Relaxed surfaces of Er2C2Se (C2/c)

Miller indices refer to the conventional cell with roughly a = 13.4 Å, b = 4.0 Å, c = 6.8 Å, beta = 103.0°. A slab's termination, or an adsorbate's site, needn't be the most stable one. Unless it was free, the lattice is the bulk crystal's, which may come from another functional.

A (101) slab (12 C, 12 Er and 6 Se atoms), relaxed in RPBE:
30
Lattice="4.0186 0 0 0 16.5627 0 0 0 21.1467" pbc="T T F"
Se 1.163 7.213 7.594
Se 0.846 15.494 7.594
C 0.56 2.609 7.829
C 1.45 10.891 7.829
Er 2.726 1.19 7.858
C 1.548 3.47 7.948
Er 3.302 9.471 7.858
C 0.461 11.751 7.948
Er 3.336 4.932 8.191
Er 2.692 13.213 8.191
Er 1.241 3.269 10.54
Er 0.768 11.55 10.54
Se 3.149 0.977 10.573
C 3.505 4.645 10.577
C 2.523 5.59 10.57
Er 0.768 6.967 10.607
Se 2.879 9.259 10.573
C 2.523 12.927 10.577
C 3.505 13.872 10.57
Er 1.241 15.248 10.607
Er 2.692 5.304 12.956
Er 3.336 13.585 12.956
C 0.461 6.766 13.199
C 1.548 15.047 13.199
Er 2.726 0.764 13.288
C 1.45 7.626 13.318
Er 3.302 9.046 13.288
C 0.56 15.908 13.318
Se 0.846 3.023 13.553
Se 1.163 11.304 13.553

A (101) slab with H added as an adsorbate (24 C, 24 Er, 1 H and 12 Se atoms), relaxed in RPBE with the first 36 atoms held:
61
Lattice="8.0371 0 0 0 16.5627 0 0 0 21.1467" pbc="T T F"
Se 1.163 7.213 6.344
Se 5.182 7.213 6.344
Se 0.846 15.494 6.344
Se 4.865 15.494 6.344
Er 2.726 1.19 6.608
Er 6.745 1.19 6.608
C 0.56 2.609 6.579
C 4.578 2.609 6.579
Er 3.302 9.471 6.608
Er 7.32 9.471 6.608
C 1.45 10.891 6.579
C 5.468 10.891 6.579
C 1.548 3.47 6.698
C 5.567 3.47 6.698
C 0.461 11.751 6.698
C 4.48 11.751 6.698
Er 3.336 4.932 6.941
Er 7.354 4.932 6.941
Er 2.692 13.213 6.941
Er 6.711 13.213 6.941
Se 3.149 0.977 9.323
Se 7.168 0.977 9.323
Er 1.241 3.269 9.29
Er 5.26 3.269 9.29
C 3.505 4.645 9.327
C 7.523 4.645 9.327
C 2.523 5.59 9.32
C 6.542 5.59 9.32
Se 2.879 9.259 9.323
Se 6.897 9.259 9.323
Er 0.768 11.55 9.29
Er 4.787 11.55 9.29
C 2.523 12.927 9.327
C 6.542 12.927 9.327
C 3.505 13.872 9.32
C 7.523 13.872 9.32
Er 4.776 6.96 9.348
Er 5.279 15.212 9.315
Er 0.761 6.953 9.359
Er 1.246 15.255 9.515
Er 2.732 5.274 11.701
Er 6.676 5.321 11.711
Er 3.264 13.483 11.67
Er 7.382 13.663 11.723
C 4.48 6.77 11.935
C 5.486 15.102 11.901
Er 6.882 0.809 12.038
C 0.46 6.768 11.96
Er 3.315 9.04 12.032
Er 7.3 9.063 12.031
C 1.554 14.964 12.031
Er 2.537 0.722 12.057
C 1.448 7.619 12.083
C 5.463 7.639 12.065
C 0.507 15.92 12.076
C 4.536 15.931 12.156
Se 0.844 3.05 12.311
Se 4.864 3.051 12.287
Se 1.134 11.299 12.298
Se 5.177 11.315 12.318
H 1.855 14.481 13.035

A (101) slab with H added as an adsorbate (24 C, 24 Er, 1 H and 12 Se atoms), relaxed in RPBE with the first 36 atoms held:
61
Lattice="8.0371 0 0 0 16.5627 0 0 0 21.1467" pbc="T T F"
Se 1.163 7.213 6.344
Se 5.182 7.213 6.344
Se 0.846 15.494 6.344
Se 4.865 15.494 6.344
Er 2.726 1.19 6.608
Er 6.745 1.19 6.608
C 0.56 2.609 6.579
C 4.578 2.609 6.579
Er 3.302 9.471 6.608
Er 7.32 9.471 6.608
C 1.45 10.891 6.579
C 5.468 10.891 6.579
C 1.548 3.47 6.698
C 5.567 3.47 6.698
C 0.461 11.751 6.698
C 4.48 11.751 6.698
Er 3.336 4.932 6.941
Er 7.354 4.932 6.941
Er 2.692 13.213 6.941
Er 6.711 13.213 6.941
Se 3.149 0.977 9.323
Se 7.168 0.977 9.323
Er 1.241 3.269 9.29
Er 5.26 3.269 9.29
C 3.505 4.645 9.327
C 7.523 4.645 9.327
C 2.523 5.59 9.32
C 6.542 5.59 9.32
Se 2.879 9.259 9.323
Se 6.897 9.259 9.323
Er 0.768 11.55 9.29
Er 4.787 11.55 9.29
C 2.523 12.927 9.327
C 6.542 12.927 9.327
C 3.505 13.872 9.32
C 7.523 13.872 9.32
Er 1.262 15.241 9.346
Er 5.264 15.237 9.309
Er 0.754 6.952 9.351
Er 4.779 6.956 9.354
Er 2.699 5.294 11.711
Er 6.717 5.299 11.707
Er 3.299 13.573 11.698
Er 7.316 13.56 11.687
C 0.468 6.779 11.944
C 4.478 6.776 11.941
C 1.475 15.039 11.925
C 5.52 15.057 11.874
Er 3.306 9.061 12.039
Er 7.316 9.062 12.038
C 4.558 15.92 12.049
Er 6.693 0.793 12.057
C 1.45 7.639 12.075
C 5.464 7.636 12.068
C 0.498 15.887 12.098
Se 0.798 3.065 12.261
Se 4.872 3.069 12.259
Se 1.159 11.314 12.295
Se 5.173 11.318 12.301
Er 2.666 0.774 12.421
H 2.888 0.564 14.393

A (101) slab with H added as an adsorbate (24 C, 24 Er, 1 H and 12 Se atoms), relaxed in RPBE with the first 36 atoms held:
61
Lattice="8.0371 0 0 0 16.5627 0 0 0 21.1467" pbc="T T F"
Se 1.163 7.213 6.344
Se 5.182 7.213 6.344
Se 0.846 15.494 6.344
Se 4.865 15.494 6.344
Er 2.726 1.19 6.608
Er 6.745 1.19 6.608
C 0.56 2.609 6.579
C 4.578 2.609 6.579
Er 3.302 9.471 6.608
Er 7.32 9.471 6.608
C 1.45 10.891 6.579
C 5.468 10.891 6.579
C 1.548 3.47 6.698
C 5.567 3.47 6.698
C 0.461 11.751 6.698
C 4.48 11.751 6.698
Er 3.336 4.932 6.941
Er 7.354 4.932 6.941
Er 2.692 13.213 6.941
Er 6.711 13.213 6.941
Se 3.149 0.977 9.323
Se 7.168 0.977 9.323
Er 1.241 3.269 9.29
Er 5.26 3.269 9.29
C 3.505 4.645 9.327
C 7.523 4.645 9.327
C 2.523 5.59 9.32
C 6.542 5.59 9.32
Se 2.879 9.259 9.323
Se 6.897 9.259 9.323
Er 0.768 11.55 9.29
Er 4.787 11.55 9.29
C 2.523 12.927 9.327
C 6.542 12.927 9.327
C 3.505 13.872 9.32
C 7.523 13.872 9.32
Er 0.759 6.954 9.35
Er 4.782 6.959 9.346
Er 1.265 15.23 9.288
Er 5.263 15.246 9.348
Er 2.737 5.31 11.696
Er 6.716 5.315 11.705
Er 3.235 13.471 11.69
Er 7.348 13.617 11.684
C 1.491 14.945 11.817
C 0.495 15.818 11.789
C 0.483 6.787 11.945
C 4.507 6.79 11.94
Er 3.328 9.061 12.035
Er 7.333 9.07 12.036
C 5.462 15.117 11.983
C 1.469 7.64 12.081
C 5.489 7.653 12.071
Er 6.958 0.856 12.235
Se 0.895 3.142 12.193
Er 2.399 0.652 12.287
Se 4.923 3.054 12.278
Se 1.15 11.32 12.298
Se 5.192 11.311 12.319
C 4.48 15.898 12.281
H 0.564 0.695 13.717

A (101) slab with OH added as an adsorbate (24 C, 24 Er, 1 H, 1 O and 12 Se atoms), relaxed in RPBE with the first 36 atoms held:
62
Lattice="8.0371 0 0 0 16.5627 0 0 0 21.1467" pbc="T T F"
Se 1.163 7.213 6.344
Se 5.182 7.213 6.344
Se 0.846 15.494 6.344
Se 4.865 15.494 6.344
Er 2.726 1.19 6.608
Er 6.745 1.19 6.608
C 0.56 2.609 6.579
C 4.578 2.609 6.579
Er 3.302 9.471 6.608
Er 7.32 9.471 6.608
C 1.45 10.891 6.579
C 5.468 10.891 6.579
C 1.548 3.47 6.698
C 5.567 3.47 6.698
C 0.461 11.751 6.698
C 4.48 11.751 6.698
Er 3.336 4.932 6.941
Er 7.354 4.932 6.941
Er 2.692 13.213 6.941
Er 6.711 13.213 6.941
Se 3.149 0.977 9.323
Se 7.168 0.977 9.323
Er 1.241 3.269 9.29
Er 5.26 3.269 9.29
C 3.505 4.645 9.327
C 7.523 4.645 9.327
C 2.523 5.59 9.32
C 6.542 5.59 9.32
Se 2.879 9.259 9.323
Se 6.897 9.259 9.323
Er 0.768 11.55 9.29
Er 4.787 11.55 9.29
C 2.523 12.927 9.327
C 6.542 12.927 9.327
C 3.505 13.872 9.32
C 7.523 13.872 9.32
Er 5.263 15.236 9.304
Er 0.755 6.952 9.352
Er 4.782 6.956 9.355
Er 1.263 15.238 9.352
Er 2.691 5.303 11.709
Er 6.719 5.3 11.705
Er 3.29 13.551 11.69
Er 7.313 13.553 11.678
C 0.467 6.776 11.944
C 4.476 6.775 11.942
C 1.477 15.026 11.93
C 5.518 15.059 11.874
Er 6.717 0.803 12.042
Er 7.324 9.05 12.035
Er 3.306 9.055 12.037
C 1.453 7.637 12.071
C 5.466 7.633 12.067
C 0.504 15.879 12.088
C 4.568 15.922 12.081
Se 0.8 3.063 12.247
Se 4.879 3.067 12.267
Se 1.158 11.316 12.301
Se 5.172 11.319 12.309
Er 2.684 0.768 12.547
O 2.764 0.624 14.545
H 2.8 0.583 15.504

A (101) slab with OH added as an adsorbate (24 C, 24 Er, 1 H, 1 O and 12 Se atoms), relaxed in RPBE with the first 36 atoms held:
62
Lattice="8.0371 0 0 0 16.5627 0 0 0 21.1467" pbc="T T F"
Se 1.163 7.213 6.344
Se 5.182 7.213 6.344
Se 0.846 15.494 6.344
Se 4.865 15.494 6.344
Er 2.726 1.19 6.608
Er 6.745 1.19 6.608
C 0.56 2.609 6.579
C 4.578 2.609 6.579
Er 3.302 9.471 6.608
Er 7.32 9.471 6.608
C 1.45 10.891 6.579
C 5.468 10.891 6.579
C 1.548 3.47 6.698
C 5.567 3.47 6.698
C 0.461 11.751 6.698
C 4.48 11.751 6.698
Er 3.336 4.932 6.941
Er 7.354 4.932 6.941
Er 2.692 13.213 6.941
Er 6.711 13.213 6.941
Se 3.149 0.977 9.323
Se 7.168 0.977 9.323
Er 1.241 3.269 9.29
Er 5.26 3.269 9.29
C 3.505 4.645 9.327
C 7.523 4.645 9.327
C 2.523 5.59 9.32
C 6.542 5.59 9.32
Se 2.879 9.259 9.323
Se 6.897 9.259 9.323
Er 0.768 11.55 9.29
Er 4.787 11.55 9.29
C 2.523 12.927 9.327
C 6.542 12.927 9.327
C 3.505 13.872 9.32
C 7.523 13.872 9.32
Er 0.765 6.961 9.346
Er 4.779 6.956 9.347
Er 5.279 15.232 9.278
Er 1.242 15.254 9.35
Er 2.704 5.321 11.703
Er 6.758 5.326 11.693
Er 7.251 13.471 11.694
Er 3.31 13.61 11.675
C 4.5 15.8 11.72
C 5.494 14.93 11.815
C 0.496 6.796 11.945
C 4.508 6.791 11.942
Er 3.323 9.073 12.034
Er 7.352 9.065 12.034
C 1.42 15.122 11.994
C 5.494 7.645 12.08
C 1.479 7.658 12.075
Se 4.932 3.169 12.188
Er 2.938 0.819 12.299
Se 0.94 3.049 12.283
Se 1.174 11.315 12.32
Se 5.168 11.322 12.3
C 0.435 15.885 12.334
Er 6.366 0.617 12.378
O 4.561 0.657 13.94
H 4.586 1.404 14.563

A (101) slab (24 C, 24 Er and 12 Se atoms), relaxed in RPBE with the first 36 atoms held:
60
Lattice="8.0371 0 0 0 16.5627 0 0 0 21.1467" pbc="T T F"
Se 1.163 7.213 6.344
Se 5.182 7.213 6.344
Se 0.846 15.494 6.344
Se 4.865 15.494 6.344
Er 2.726 1.19 6.608
Er 6.745 1.19 6.608
C 0.56 2.609 6.579
C 4.578 2.609 6.579
Er 3.302 9.471 6.608
Er 7.32 9.471 6.608
C 1.45 10.891 6.579
C 5.468 10.891 6.579
C 1.548 3.47 6.698
C 5.567 3.47 6.698
C 0.461 11.751 6.698
C 4.48 11.751 6.698
Er 3.336 4.932 6.941
Er 7.354 4.932 6.941
Er 2.692 13.213 6.941
Er 6.711 13.213 6.941
Se 3.149 0.977 9.323
Se 7.168 0.977 9.323
Er 1.241 3.269 9.29
Er 5.26 3.269 9.29
C 3.505 4.645 9.327
C 7.523 4.645 9.327
C 2.523 5.59 9.32
C 6.542 5.59 9.32
Se 2.879 9.259 9.323
Se 6.897 9.259 9.323
Er 0.768 11.55 9.29
Er 4.787 11.55 9.29
C 2.523 12.927 9.327
C 6.542 12.927 9.327
C 3.505 13.872 9.32
C 7.523 13.872 9.32
Er 0.759 6.955 9.354
Er 4.778 6.954 9.354
Er 1.25 15.235 9.354
Er 5.268 15.235 9.353
Er 2.686 5.305 11.705
Er 6.708 5.301 11.706
Er 3.339 13.585 11.705
Er 7.358 13.584 11.705
C 0.46 6.765 11.945
C 4.479 6.765 11.946
C 1.549 15.047 11.944
C 5.566 15.047 11.945
Er 2.725 0.765 12.036
Er 6.743 0.765 12.036
Er 3.3 9.047 12.036
Er 7.323 9.044 12.036
C 1.449 7.625 12.068
C 5.467 7.624 12.07
C 0.559 15.906 12.068
C 4.578 15.907 12.067
Se 0.844 3.023 12.304
Se 4.861 3.021 12.307
Se 1.165 11.303 12.306
Se 5.183 11.302 12.305

A (101) slab with N added as an adsorbate (24 C, 24 Er, 1 N and 12 Se atoms), relaxed in RPBE with the first 36 atoms held:
61
Lattice="8.0371 0 0 0 16.5627 0 0 0 21.1467" pbc="T T F"
Se 1.163 7.213 6.344
Se 5.182 7.213 6.344
Se 0.846 15.494 6.344
Se 4.865 15.494 6.344
Er 2.726 1.19 6.608
Er 6.745 1.19 6.608
C 0.56 2.609 6.579
C 4.578 2.609 6.579
Er 3.302 9.471 6.608
Er 7.32 9.471 6.608
C 1.45 10.891 6.579
C 5.468 10.891 6.579
C 1.548 3.47 6.698
C 5.567 3.47 6.698
C 0.461 11.751 6.698
C 4.48 11.751 6.698
Er 3.336 4.932 6.941
Er 7.354 4.932 6.941
Er 2.692 13.213 6.941
Er 6.711 13.213 6.941
Se 3.149 0.977 9.323
Se 7.168 0.977 9.323
Er 1.241 3.269 9.29
Er 5.26 3.269 9.29
C 3.505 4.645 9.327
C 7.523 4.645 9.327
C 2.523 5.59 9.32
C 6.542 5.59 9.32
Se 2.879 9.259 9.323
Se 6.897 9.259 9.323
Er 0.768 11.55 9.29
Er 4.787 11.55 9.29
C 2.523 12.927 9.327
C 6.542 12.927 9.327
C 3.505 13.872 9.32
C 7.523 13.872 9.32
Er 4.782 6.968 9.349
Er 1.259 15.239 9.333
Er 5.28 15.221 9.346
Er 0.756 6.947 9.361
Er 2.758 5.261 11.698
Er 6.651 5.365 11.714
Er 3.23 13.467 11.662
Er 7.343 13.703 11.706
C 5.363 15.194 11.815
C 4.479 6.766 11.931
C 1.547 15.058 11.859
C 0.464 6.794 11.966
C 5.468 7.646 12.048
Er 3.359 9.021 12.038
Er 7.263 9.095 12.039
Er 6.76 0.763 12.07
C 1.449 7.637 12.095
C 0.533 15.896 12.097
Er 2.579 0.76 12.17
Se 4.898 3.062 12.21
Se 0.858 3.026 12.308
Se 5.166 11.312 12.312
Se 1.099 11.364 12.277
C 4.708 15.827 12.8
N 4.133 16.527 13.656

A (31-1) slab (16 C, 16 Er and 8 Se atoms), relaxed in r2SCAN:
40
Lattice="7.8356 0 0 3.5292 7.8652 0 0 0 25.1205" pbc="T T F"
Se 3.442 5.878 7.988
Se 7.697 5.943 8.072
C 3.455 1.448 8.194
Er 1.823 3.51 8.294
Er 5.836 0.418 8.421
C 8.11 1.452 8.385
C 7.304 2.47 8.422
C 4.21 2.436 8.513
Er 5.423 7.673 8.508
Er 5.719 4.095 8.813
C 1.861 3.819 10.45
Er 8 2.136 11.004
Er 3.773 2.375 11.037
Se 5.834 0.09 11.115
Er 7.736 5.536 11.127
C 6.237 3.529 11.169
C 5.206 4.375 11.22
Se 5.584 7.812 11.233
Er 3.438 5.735 11.465
C 1.795 3.954 11.796
C 7.571 5.805 13.325
Er 5.927 4.024 13.656
Se 3.781 1.947 13.888
C 4.16 5.383 13.901
Se 7.838 1.803 14.005
Er 9.465 4.222 13.994
C 3.129 6.229 13.952
Er 5.592 7.384 14.083
Er 9.201 7.623 14.117
C 7.504 5.939 14.67
Er 3.646 5.663 16.308
Er 3.943 2.085 16.613
C 5.155 7.323 16.608
C 5.562 0.441 16.736
Er 7.836 1.475 16.7
C 9.897 7.288 16.698
Er 7.542 6.249 16.827
C 2.381 0.445 16.927
Se 9.504 3.816 17.049
Se 5.923 3.88 17.133

A (101) slab (16 C, 16 Er and 8 Se atoms), relaxed in r2SCAN:
40
Lattice="3.9582 0 0 0 16.3498 0 0 0 23.7821" pbc="T T F"
Se 2.762 5.076 7.656
Se 3.175 13.251 7.656
C 3.358 0.536 7.803
C 2.58 8.711 7.803
C 2.365 1.388 7.889
Er 0.75 7.294 7.851
C 3.573 9.563 7.889
Er 1.229 15.469 7.851
Er 0.575 2.813 8.101
Er 1.404 10.988 8.101
Er 2.615 1.197 10.396
Er 3.322 9.372 10.396
C 0.425 2.575 10.498
C 1.554 10.75 10.498
C 1.411 3.456 10.595
Se 1.111 7.081 10.554
C 0.568 11.631 10.595
Se 0.868 15.256 10.554
Er 3.157 4.859 10.713
Er 2.781 13.034 10.713
Er 1.178 3.165 13.07
Er 0.801 11.339 13.07
Se 3.09 0.943 13.228
C 3.39 4.568 13.187
Se 2.847 9.118 13.228
C 2.547 12.743 13.187
C 2.404 5.449 13.284
C 3.533 13.624 13.284
Er 0.636 6.827 13.386
Er 1.343 15.002 13.386
Er 2.554 5.211 15.681
Er 3.384 13.386 15.681
Er 2.729 0.73 15.931
C 0.385 6.636 15.893
Er 3.208 8.905 15.931
C 1.594 14.811 15.893
C 1.379 7.488 15.979
C 0.6 15.663 15.979
Se 0.783 2.948 16.127
Se 1.196 11.123 16.127

A (311) slab (20 C, 20 Er and 10 Se atoms), relaxed in r2SCAN:
50
Lattice="7.8356 0 0 1.6922 8.8058 0 0 0 29.2188" pbc="T T F"
Er 0.516 0.263 7.99
Se 1.869 6.393 8.108
C 6.358 0.677 9.039
Er 1.718 3.839 9.169
C 1.703 1.646 9.482
C 5.331 0.895 9.734
C 1.746 0.31 9.823
Er 7.727 7.202 10.312
Er 3.391 7.049 10.635
Se 7.405 4.317 10.666
Se 3.581 4.177 10.992
Er 3.453 1.148 11.208
Er 7.62 1.471 11.181
C 5.861 7.42 11.558
C 9.245 8.155 11.953
C 1.438 6.878 12.311
C 4.886 7.599 12.479
Er 5.599 5.137 12.687
Er 1.359 4.761 13.04
Se 5.563 2.053 13.225
Se 1.574 1.893 13.377
Er 7.18 8.002 13.611
Er 3.138 7.744 13.918
C 3.896 5.211 14.228
C 7.229 5.825 14.378
C 7.358 4.6 14.841
C 2.855 5.215 14.991
Er 3.613 2.681 15.301
Er 7.406 2.424 15.607
Se 5.178 8.533 15.842
Se 9.024 8.373 15.994
Er 5.392 5.664 16.179
Er 1.152 5.288 16.532
C 1.865 2.827 16.74
C 5.313 3.548 16.907
C 5.341 2.271 17.266
C 0.89 3.006 17.661
Er 5.275 0.148 18.038
Er 1.606 0.472 18.011
Se 3.17 6.249 18.227
Er 3.36 3.376 18.584
Se 7.181 6.108 18.553
Er 6.86 3.224 18.907
C 3.313 1.31 19.396
C 7.564 0.725 19.484
C 5.048 8.78 19.736
Er 5.033 6.587 20.05
C 6.536 0.943 20.18
Se 4.882 4.032 21.111
Er 4.543 1.357 21.229

A (51-1) slab (20 C, 20 Er and 10 Se atoms), relaxed in r2SCAN:
50
Lattice="7.8356 0 0 1.5297 10.1642 0 0 0 26.1266" pbc="T T F"
Se 3.909 2.39 7.406
Er 2.49 0.143 8.239
Er 6.021 0.999 8.542
C 1.442 9.515 8.5
C 6.258 9.412 8.811
C 5.425 8.406 8.894
C 2.176 8.516 8.863
Er 7.698 7.472 9.262
Er 3.82 6.929 9.515
Se 1.726 5.177 9.648
Se 5.965 5.089 9.664
C 2.232 1.088 10.215
Er 3.764 3.142 10.243
Er 7.965 3.017 10.433
C 5.531 1.876 10.787
C 6.572 1.045 10.994
Er 2.024 9.855 11.21
Er 5.724 10.043 11.218
C 2.142 1.662 11.42
Se 7.667 7.901 11.95
Se 3.884 7.803 12.09
C 7.933 3.776 12.467
Er 5.916 5.567 12.636
Er 1.749 5.956 12.893
C 3.52 4.499 13.003
C 4.46 3.628 13.124
Er 6.231 2.171 13.233
Er 2.065 2.56 13.491
C 7.883 4.351 13.66
Se 4.096 0.324 14.036
Se 0.314 0.226 14.177
C 5.838 6.465 14.706
Er 3.786 8.248 14.908
Er 7.486 8.436 14.917
C 1.408 7.082 15.132
C 2.45 6.251 15.34
Er 7.851 5.11 15.693
Er 4.217 4.985 15.884
C 5.748 7.039 15.911
Se 6.254 2.95 16.479
Se 2.016 3.038 16.463
Er 4.16 1.198 16.611
Er 0.282 0.655 16.865
C 4.085 9.885 17.233
C 3.252 8.879 17.316
C 7.334 9.775 17.263
Er 1.959 7.128 17.584
C 8.068 8.776 17.627
Er 5.491 7.984 17.888
Se 4.072 5.737 18.721

A (310) slab (16 C, 16 Er and 8 Se atoms), relaxed in r2SCAN with the first 16 atoms held:
40
Lattice="6.7623 0 0 -1.5145 8.8381 0 0 0 27.2431" pbc="T T F"
C 0.802 8.5 11.544
C 1.416 7.378 11.855
Er 2.377 5.406 12.44
Se 3.557 2.762 12.536
C 4.797 6.71 12.592
Er 3.223 8.779 12.827
Er 5.758 4.441 13.504
C 4.184 6.509 13.739
Se 0.176 1.619 13.795
Er -0.158 7.813 13.891
C 0.802 5.841 14.476
C 1.416 4.719 14.787
Er 2.377 2.747 15.372
Se 3.557 0.103 15.468
C 4.797 4.051 15.524
Er 3.223 6.12 15.759
Se 0.347 6.817 7.837
Er 0.944 0.575 7.865
Er 1.433 4.386 8.609
C 2.32 2.327 8.791
C 2.9 1.124 8.974
C 6.251 0.423 9.537
Se 3.689 5.383 9.583
Er 2.374 8.033 9.59
Er 4.504 2.522 9.946
Er -1.036 7.126 10.526
C 5.678 0.357 10.787
Se 0.084 4.241 10.907
Er 1.15 1.553 11.057
Er 5.739 1.768 16.621
C 4.177 3.906 16.708
Er -0.147 5.192 16.721
Se 5.351 7.79 16.764
C 0.756 3.178 17.312
C 1.327 2.014 17.497
Er 2.422 0.012 17.984
Er 2.865 3.592 18.522
Se 1.887 6.253 18.462
C 4.537 1.482 18.675
C 3.609 1.496 19.524

A (201) slab (24 C, 24 Er and 12 Se atoms), relaxed in r2SCAN with the first 22 atoms held:
60
Lattice="7.9164 0 0 1.9791 10.5531 0 0 0 27.8655" pbc="T T F"
Se 2.829 6.63 11.835
Se 6.788 6.63 11.835
Er 4.677 4.529 12.589
Er 8.635 4.529 12.589
C 2.476 3.113 12.83
C 6.434 3.113 12.83
C 3.461 2.245 12.937
C 7.419 2.245 12.937
Er 1.261 0.829 13.179
Er 5.219 0.829 13.179
Se 5.087 9.281 13.933
Se 9.045 9.281 13.933
Er 3.24 7.181 14.686
Er 7.198 7.181 14.686
C 1.482 5.765 14.928
C 5.44 5.765 14.928
C 4.455 4.897 15.035
C 8.414 4.897 15.035
Er 2.698 3.481 15.277
Er 6.656 3.481 15.277
Se 0.85 1.38 16.03
Se 4.808 1.38 16.03
Se 2.62 0.994 7.572
C 8.296 8.314 8.545
Er 6.292 9.555 8.466
Er 2.701 9.706 8.501
C 9.266 7.472 8.722
C 4.281 8.219 8.766
C 5.297 7.364 8.85
Er 3.192 6.09 9.188
Er 7.121 6.082 9.189
Se 5.111 3.964 9.622
Se 1.123 3.962 9.659
Er 3.277 1.829 10.33
C 5.432 0.497 10.646
Er 7.145 1.976 10.571
C 1.493 0.46 10.782
C 6.433 10.137 10.808
C 2.454 10.196 10.856
Er 8.536 8.852 11.077
Er 4.706 8.722 11.176
Er 4.71 9.848 16.693
Er 8.53 9.71 16.792
C 2.456 8.369 17.014
C 3.472 7.553 17.083
C 6.429 8.426 17.064
C 7.41 7.513 17.22
Er 1.205 6.033 17.293
Er 5.26 6.183 17.544
Se 3.102 4.066 18.192
Se 7.09 4.031 18.254
Er 1.22 1.91 18.676
Er 5.129 1.944 18.678
C 3.32 0.652 19.019
C 7.281 0.538 19.14
C 4.283 10.344 19.107
C 8.291 10.253 19.317
Er 2.705 8.86 19.369
Er 6.284 9.015 19.406
Se 4.597 7.011 20.292
